Relaxed structures: amorphous Si69Ta31 oxynitride with 12% N

A learned potential made each cell by melting and quenching, and set its density. DFT then relaxed only the atoms.

A cell of the glass (N6O47Si18Ta8), relaxed in r2SCAN:
79
Lattice="10.6418 0 0 0 10.6418 0 0 0 10.6418" pbc="T T T"
O 1.396 1.223 0.036
O 4.601 7.734 0.122
Si 0.943 4.671 0.239
O 1.743 6.096 0.182
O 3.599 3.262 0.262
Si 8.529 4.67 0.389
O 10.047 5.115 0.384
O 0.972 8.67 0.599
O 9.381 0.781 0.719
O 8.306 3.212 1.096
O 7.628 5.733 1.202
Si 1.638 7.319 1.257
Si 6.784 2.68 1.419
O 1.314 3.681 1.439
Ta 2.525 2.151 1.528
O 3.995 0.848 1.56
N 6.727 0.975 1.696
Si 4.686 7.789 1.743
O 5.384 9.211 2.131
N 3.072 7.624 2.187
Si 5.29 0.194 2.287
O 6.101 3.853 2.343
O 5.537 6.568 2.406
Si 6.667 5.416 2.465
O 1.288 0.839 2.562
O 0.905 6.731 2.638
O 2.757 2.674 3.32
Si 2.25 7.006 3.562
O 7.653 5.427 3.744
O 5.093 0.43 3.886
Ta 1.522 1.505 4.295
O 2.991 5.781 4.323
O 1.933 8.142 4.637
O 0.077 2.617 4.853
O 5.574 5.548 5.08
O 0.997 10.531 5.214
Si 5.45 10.424 5.31
O 7.009 9.977 5.399
O 3.032 1.437 5.493
Ta 7.435 5.424 5.642
Si 4.033 5.518 5.554
O 4.528 9.134 5.676
Si 1.277 9.053 5.777
O 8.687 4.003 5.942
O 8.344 7.026 5.872
O 8.707 1.399 6.107
Si 9.663 2.716 6.085
O 3.807 4.019 6.153
O 10.496 8.43 6.165
N 5.547 0.965 6.605
O 3.789 6.729 6.624
Ta 4.048 2.251 6.859
Si 9.157 8.003 6.883
Si 3.818 8.329 6.901
Ta 7.491 0.329 7.014
O 2.313 8.949 7.033
O 6.669 5.359 7.41
O 10.503 2.629 7.461
N 8.184 9.218 7.615
O 2.571 1.644 8.01
O 9.415 7.248 8.337
O 4.615 8.599 8.28
O 4.721 2.944 8.481
O 0.115 0.18 8.868
O 7.684 0.991 8.87
Ta 1.007 1.981 8.851
Si 6.706 5.621 9.005
Si 8.307 8.234 9.076
N 6.868 7.318 9.322
O 1.109 3.755 9.526
O 7.976 4.741 9.512
Si 5.513 8.33 9.594
O 5.345 5.091 9.752
Si 4.87 3.537 9.963
O 6.159 9.754 10.079
N 8.844 9.256 10.332
Ta 7.633 0.225 10.595
O 6.115 2.718 10.582
Ta 10.618 10.228 10.639

A cell of the glass (N6O47Si18Ta8), relaxed in r2SCAN:
79
Lattice="10.6418 0 0 0 10.6418 0 0 0 10.6418" pbc="T T T"
Si 1.389 3.177 0.172
Si 5.388 3.479 0.332
O 6.866 2.895 0.579
O 9.034 5.707 0.852
N 2.298 2.096 1.087
O 0.579 4.312 1.054
O 4.909 6.642 1.123
O 8.11 0.822 1.422
O 10.269 7.856 1.351
Ta 3.021 0.515 1.497
Ta 1.476 7.659 1.453
O 2.116 9.29 1.698
Si 9.81 4.607 1.789
Si 7.659 2.324 1.864
N 4.711 3.833 1.967
O 4.715 1.072 2.111
O 8.951 3.266 2.077
O 2.466 6.316 2.376
Ta 4.227 5.687 2.691
Si 4.985 2.397 3.024
O 6.647 2.37 3.142
O 2.22 0.415 3.336
O 10.131 5.208 3.281
O 5.179 6.923 3.807
N 1.303 3.306 4.352
O 3.679 4.9 4.398
N 4.09 2.079 4.5
Si 0.118 4.556 4.638
Ta 1.994 1.46 4.774
O 0.077 1.021 4.98
Si 2.398 4.347 5.217
O 6.19 0.592 5.315
O 1.257 5.541 5.339
Si 5.564 7.097 5.371
O 6.675 8.292 5.437
O 9.583 4.325 5.736
Si 5.215 1.856 5.76
O 6.108 3.196 5.757
O 6.27 5.776 5.896
Ta 7.112 9.925 6.218
O 8.981 10.13 6.24
O 2.243 0.286 6.314
Si 9.82 0.903 6.287
O 8.628 2.022 6.424
O 4.362 7.479 6.378
O 2.648 3.479 6.579
Si 6.115 4.442 6.775
Si 8.86 3.558 6.966
O 4.796 1.555 7.323
O 7.548 4.314 7.51
N 0.12 1.07 7.706
O 4.829 4.431 7.732
Si 1.644 0.322 7.838
O 2.275 7.357 7.865
Si 3.859 7.817 7.883
O 6.419 10.05 7.854
O 3.997 9.417 8.128
O 9.687 3.386 8.346
Ta 3.442 3.177 8.365
O 1.261 9.575 8.643
O 2.733 1.235 8.65
Si 1.196 7.985 8.9
Ta 4.806 0.291 9.027
Si 9.976 1.913 8.982
O 4.72 7.1 9.066
O 10.256 7.481 9.136
O 8.675 1.05 9.444
N 2.297 3.911 9.57
O 4.729 2.439 9.843
O 6.322 0.183 10.19
O 5.593 4.852 10.163
O 7.123 7.023 10.166
O 0.222 2.161 10.268
Si 5.582 6.453 10.281
O 1.871 7.493 10.315
O 3.784 10.411 10.506
Si 7.898 0.181 10.576
Ta 8.964 7.438 10.578
O 8.486 9.287 10.615

A cell of the glass (N7O48Si18Ta9), relaxed in r2SCAN:
82
Lattice="10.7707 0 0 0 10.7707 0 0 0 10.7707" pbc="T T T"
N 8.962 6.146 0.323
O 9.39 10.321 0.279
Si 6.09 2.911 0.56
O 5.551 4.454 0.719
O 7.702 3.132 0.768
O 3.09 5.021 0.948
Si 4.557 5.722 0.887
Ta 9.511 3.696 0.983
O 9.995 1.927 1.302
O 0.59 4.222 1.44
Si 9.949 0.335 1.61
O 5.483 1.863 1.649
O 0.68 10.608 1.844
Si 2 4.644 2.081
Ta 8.981 6.551 2.145
O 3.243 0.307 2.249
O 4.906 6.635 2.21
O 2.202 8.592 2.503
O 10.519 7.522 2.715
O 5.52 9.562 2.667
Si 1.965 10.206 2.722
N 8.947 4.765 2.794
O 1.845 5.993 2.924
O 7.462 7.376 2.906
O 9.081 0.169 2.988
Ta 4.993 0.57 3.108
O 2.563 3.577 3.182
Si 1.306 7.447 3.205
Ta 5.734 7.864 3.468
N 6.811 1.138 4.18
O 9.169 2.556 4.233
Si 8.513 1.025 4.278
O 4.695 2.651 4.337
Si 8.532 4.044 4.308
O 1.6 10.319 4.305
Si 3.177 3.226 4.628
O 4.084 0.132 4.666
O 6.955 3.843 4.682
O 1.425 7.537 4.819
Si 6.183 2.451 5.041
O 4.924 6.973 5.023
O 6.455 8.785 5.128
O 2.349 2.05 5.348
O 9.028 5.007 5.545
O 9.089 0.52 5.744
O 3.24 4.405 5.744
Ta 2.423 0.237 5.909
O 9.672 7.472 6.239
Si 5.894 7.679 6.183
O 7.118 6.627 6.497
Ta 0.739 7.208 6.515
O 0.727 5.35 6.65
Si 8.656 6.203 6.602
O 6.11 2.175 6.659
O 0.767 0.656 6.852
O 1.707 9.064 6.944
Si 9.967 0.917 7.066
N 3.893 0.058 7.256
O 9.876 2.563 7.371
Ta 3.111 4.367 7.663
N 5.202 8.07 7.74
N 3.674 2.714 8.085
Ta 5.152 1.524 8.189
Ta 10.464 4.187 8.155
O 4.552 5.502 8.178
N 9.147 5.743 8.188
Si 4.478 9.584 8.276
O 9.405 0.051 8.358
O 1.326 7.209 8.41
Si 1.737 8.785 8.592
O 1.492 4.195 8.716
Si 5.341 6.745 8.924
O 5.525 10.543 9.079
O 3.199 9.075 9.193
O 6.91 6.604 9.299
O 8.983 8.301 9.356
Si 8.524 6.709 9.52
O 0.591 9.516 9.462
Si 9.747 9.741 9.553
O 5.848 2.373 9.795
O 9.9 3.789 9.881
O 4.62 6.756 10.389

A cell of the glass (N6O47Si18Ta8), relaxed in r2SCAN:
79
Lattice="10.6418 0 0 0 10.6418 0 0 0 10.6418" pbc="T T T"
O 4.68 4.123 0.128
O 7.261 4.413 0.199
O 6.27 8.313 0.175
O 1.135 1.047 0.304
Si 8.704 4.914 0.647
O 10.493 8.098 0.609
O 5.505 2.136 1.498
O 3.045 2.418 1.556
O 9.37 3.755 1.606
Si 6.097 9.043 1.589
O 6.864 10.471 1.605
Si 1.842 1.34 1.728
N 8.606 6.339 1.7
O 4.529 9.395 1.679
Si 10.011 7.298 1.915
Ta 4.365 4.049 2.308
Si 6.453 1.179 2.413
O 2.301 10.555 2.368
O 2.854 5.204 2.458
O 5.599 5.561 2.47
O 0.53 6.356 2.539
O 2.57 7.916 2.498
O 0.737 1.896 2.739
Si 3.297 9.333 2.689
O 7.844 1.894 2.778
O 6.617 8.099 2.795
Si 8.664 3.269 2.997
Si 2.071 6.472 3.025
Ta 7.222 6.254 3.125
O 9.727 8.437 3.098
O 7.673 4.423 3.475
O 5.67 0.752 3.772
O 4.581 3.39 3.886
Si 0.155 1.841 4.221
O 9.706 3.014 4.232
O 3.862 9.502 4.201
O 9.99 0.405 4.45
O 2.236 6.531 4.653
Ta 10.133 9.241 4.726
Si 4.746 0.034 4.874
O 7.948 6.606 4.909
O 1.288 9.013 5.228
O 1.294 1.834 5.319
O 10.565 7.047 5.615
O 3.804 1.016 5.721
Si 1.545 7.454 5.769
O 5.789 9.919 5.893
Si 8.972 6.988 6.099
N 8.801 8.784 6.094
Si 2.517 1.763 6.372
O 2.853 3.251 6.811
Ta 7.33 9.851 6.928
O 2.386 7.507 7.119
N 7.751 0.949 7.392
O 8.912 6.052 7.391
O 1.997 0.826 7.631
O 7.338 3.731 8.042
N 0.734 4.78 8.044
Si 7 2.182 8.149
O 4.562 4.745 8.129
Ta 2.528 4.376 8.362
O 6.926 8.851 8.41
Si 10.126 5.764 8.528
O 10.518 7.354 8.729
Si 2.925 7.606 8.712
O 4.48 8.097 8.723
N 5.718 2.147 9.187
O 6.459 6.37 9.154
Ta 5.97 4.531 9.304
O 2.753 6.135 9.307
Si 5.964 7.878 9.31
O 10.56 10.011 9.323
Ta 1.76 0.145 9.383
O 2.719 2.907 9.539
N 2.026 8.791 9.547
Si 0.334 8.496 9.747
O 9.57 5.286 9.985
O 3.56 0.411 10.078
Ta 4.296 2.135 10.441

A cell of the glass (N6O47Si18Ta8), relaxed in r2SCAN:
79
Lattice="10.6418 0 0 0 10.6418 0 0 0 10.6418" pbc="T T T"
Si 9.211 4.06 0.238
O 6.482 1.133 0.495
O 3.811 5.58 0.459
O 8.993 0.759 0.657
O 10.59 3.381 0.771
O 0.355 9.684 0.784
N 5.063 7.797 1.122
O 2.473 3.473 1.268
Si 6.622 7.067 1.439
O 8.514 4.586 1.599
Si 3.763 6.78 1.557
O 2.172 7.246 1.667
O 4.232 1.089 1.772
Si 5.777 1.615 1.858
Ta 10.244 0.344 1.988
O 6.162 3.193 2.055
O 7.775 7.989 2.191
O 1.63 1.128 2.384
Ta 0.934 3.241 2.414
O 6.468 5.781 2.423
Si 7.211 4.359 2.536
O 10.045 2.035 2.797
O 0.887 5.129 2.793
Si 1.147 6.744 2.836
O 10.351 7.45 2.814
Si 3.141 0.742 2.955
O 3.995 6.13 3.057
Si 8.984 8.21 3.236
O 9.395 9.817 3.176
O 6.333 0.926 3.264
O 3.041 9.851 3.556
O 7.762 4.067 4.047
O 3.713 1.648 4.201
O 1.946 7.095 4.265
O 1.166 3.001 4.448
Si 3.368 6.29 4.521
O 8.588 7.78 4.76
Ta 5.541 1.273 4.936
O 3.045 4.857 5.17
O 5.685 3.214 5.328
Ta 3.615 9.073 5.273
Si 7.062 4.099 5.528
N 4.31 7.161 5.646
N 4.927 10.224 5.661
Ta 1.938 3.655 5.998
N 6.799 5.737 5.956
O 6.98 1.081 6.19
Ta 8.035 7.288 6.527
Si 5.362 6.255 6.74
O 2.472 9.289 6.724
O 7.888 3.36 6.768
O 3.262 2.811 7.089
O 0.799 4.561 7.096
O 7.993 9.092 7.189
O 9.448 6.564 7.369
Si 7.183 2.04 7.478
O 4.637 5.035 7.557
O 6.19 7.239 7.79
O 1.632 7.094 7.855
O 5.755 2.59 8.088
Si 4.411 3.486 8.072
Si 2.379 8.513 8.192
Si 7.984 9.904 8.593
N 7.893 0.997 8.676
Ta 0.366 5.916 8.705
N 3.85 8.271 8.975
O 1.339 9.459 9.018
O 6.645 9.458 9.425
O 9.331 9.488 9.378
O 3.822 3.482 9.575
O 1.649 4.952 9.744
O 9.58 5.033 9.669
Ta 5.526 7.974 9.677
O 0.08 7.37 9.95
Si 0.115 8.992 9.963
Si 7.86 1.463 10.345
O 8.132 3.032 10.261
O 6.973 6.774 10.522
Si 2.899 4.348 10.59

A cell of the glass (N7O48Si18Ta9), relaxed in r2SCAN:
82
Lattice="10.7707 0 0 0 10.7707 0 0 0 10.7707" pbc="T T T"
O 9.19 0.85 0.306
Si 6.139 4.066 0.534
N 10.461 6.359 0.608
O 10.295 3.293 0.706
N 2.411 4.454 1.053
Si 10.177 7.999 1.064
Si 2.424 8.917 1.243
Si 10.034 1.793 1.288
O 0.719 1.1 1.405
O 4.891 3.402 1.356
O 0.867 8.613 1.423
Ta 0.454 4.732 1.497
O 7.248 4.235 1.792
Si 3.482 3.64 2.128
O 3.533 8.031 2.112
N 2.894 10.338 2.081
O 9.377 7.94 2.443
Si 1.938 0.897 2.451
O 2.863 2.207 2.518
O 5.597 9.82 2.53
O 9.186 2.078 2.638
O 6.672 1.461 2.847
Si 4.073 9.379 2.896
Ta 7.616 3.064 3.199
N 0.265 4.641 3.301
O 8.114 10.066 3.369
Si 6.638 10.719 3.391
O 3.686 4.337 3.606
Si 8.651 8.566 3.705
O 1.198 0.632 3.848
O 7.347 7.63 3.94
O 8.759 3.818 4.508
O 4.017 9.281 4.521
O 6.2 3.511 4.569
Si 10.378 4.036 4.739
O 5.274 6.233 4.682
O 6.093 0.057 4.916
O 9.647 8.561 4.974
Ta 4.747 4.432 5.18
Si 6.492 7.124 5.2
Si 0.819 1.155 5.306
O 0.322 2.679 5.256
Si 5.093 9.781 5.648
O 10.469 0.159 5.901
O 10.3 5.004 6.07
O 2.135 0.966 6.202
O 7.476 6.312 6.22
N 6.071 8.48 6.192
O 3.856 3.228 6.383
Ta 10.382 9.181 6.643
O 1.198 8.339 6.841
O 4.375 10.518 6.87
O 5.037 5.295 7.069
Ta 8.774 5.217 7.197
Si 3 0.411 7.421
O 8.956 8.063 7.455
N 8.025 3.68 7.718
Ta 7.136 8.154 7.821
Si 4.139 2.921 7.988
O 5.688 2.473 8.069
O 4.057 7.65 8.093
O 2.25 10.072 8.288
O 3.282 1.624 8.419
O 10.092 10.192 8.369
Si 7.166 2.612 8.711
O 6.644 6.664 8.732
Ta 2.385 8.248 8.733
O 7.926 1.183 8.8
Ta 4.779 5.904 8.811
O 9.469 5.786 8.853
N 3.703 4.145 9.068
O 7.171 9.49 9.103
O 0.722 7.428 9.159
Ta 8.799 10.452 9.64
O 1.001 4.811 9.663
Si 10.768 6.105 9.718
O 3.076 6.367 9.872
Si 2.58 4.814 10.137
O 6.906 3.093 10.268
O 2.782 8.903 10.451
O 5.628 5.386 10.56
O 9.387 8.905 10.746
